Relaxed point defects in CaSc5Pd6 (P4/mmm)

Each is one defect in a periodic cell, named by the atoms that it adds and removes. Nearby atoms may have rearranged, and its site needn't be the most stable one. Unless it was free, the lattice is the bulk crystal's, which may come from another functional.

One Sc vacancy (Ca8Pd48Sc39), relaxed in r2SCAN:
95
Lattice="6.6483 6.6483 0 0 13.2966 0 13.2966 13.2966 20.0881" pbc="T T T"
Ca 0 0 0
Ca 0 3.321 0
Ca 3.324 3.324 0
Ca 0 6.648 0
Ca 3.327 6.648 0
Ca 0 9.975 0
Ca 3.324 9.972 0
Ca 3.321 13.297 0
Pd 1.656 1.656 2.087
Pd 1.665 4.984 2.076
Pd 4.992 4.992 2.087
Pd 1.665 8.313 2.076
Pd 4.992 8.305 2.087
Pd 1.656 11.64 2.087
Pd 4.984 11.632 2.076
Pd 4.984 14.961 2.076
Sc 3.324 3.324 3.503
Sc 3.331 6.648 3.511
Sc 3.324 9.972 3.503
Sc 6.648 9.965 3.511
Sc 3.317 13.297 3.511
Sc 6.648 13.297 3.492
Sc 6.648 16.628 3.511
Sc 6.648 6.648 3.569
Pd 5.001 11.649 5.213
Pd 8.296 11.649 5.213
Pd 5.001 14.944 5.213
Pd 8.296 14.944 5.213
Pd 5.031 5.031 5.254
Pd 5.031 8.265 5.254
Pd 8.265 8.265 5.254
Pd 8.265 18.328 5.254
Sc 6.648 9.988 6.805
Sc 9.972 9.972 6.751
Sc 6.648 13.297 6.816
Sc 9.957 13.297 6.805
Sc 6.648 16.605 6.805
Sc 9.972 16.621 6.751
Sc 9.988 19.945 6.805
Sc 6.648 6.648 7.098
Pd 8.436 8.436 8.348
Pd 11.509 11.509 8.348
Pd 11.509 15.084 8.348
Pd 8.436 18.158 8.348
Pd 8.289 11.655 8.465
Pd 8.289 14.938 8.465
Pd 11.655 18.304 8.465
Pd 11.655 21.586 8.465
Sc 6.648 9.812 10.044
Sc 9.972 9.972 10.044
Sc 6.648 13.297 10.044
Sc 10.133 13.297 10.044
Sc 9.972 16.621 10.044
Sc 6.648 16.781 10.044
Sc 9.812 19.945 10.044
Pd 8.289 11.655 11.623
Pd 8.289 14.938 11.623
Pd 11.655 18.304 11.623
Pd 11.655 21.586 11.623
Pd 8.436 8.436 11.74
Pd 11.509 11.509 11.74
Pd 11.509 15.084 11.74
Pd 8.436 18.158 11.74
Sc 13.297 13.297 12.99
Sc 9.972 9.972 13.338
Sc 9.957 13.297 13.283
Sc 9.972 16.621 13.338
Sc 13.297 16.636 13.283
Sc 9.988 19.945 13.283
Sc 13.297 19.945 13.272
Sc 13.297 23.254 13.283
Pd 11.679 11.679 14.834
Pd 11.679 14.914 14.834
Pd 14.914 14.914 14.834
Pd 14.914 24.976 14.834
Pd 11.649 18.297 14.875
Pd 14.944 18.297 14.875
Pd 11.649 21.592 14.875
Pd 14.944 21.592 14.875
Sc 13.297 13.297 16.519
Sc 13.297 16.614 16.578
Sc 16.621 16.621 16.585
Sc 13.297 19.945 16.596
Sc 16.628 19.945 16.578
Sc 13.297 23.276 16.578
Sc 16.621 23.269 16.585
Sc 16.614 26.593 16.578
Pd 14.953 14.953 18.001
Pd 14.961 18.28 18.012
Pd 18.289 18.289 18.001
Pd 14.961 21.609 18.012
Pd 18.289 21.601 18.001
Pd 14.953 24.937 18.001
Pd 18.28 24.929 18.012
Pd 18.28 28.258 18.012
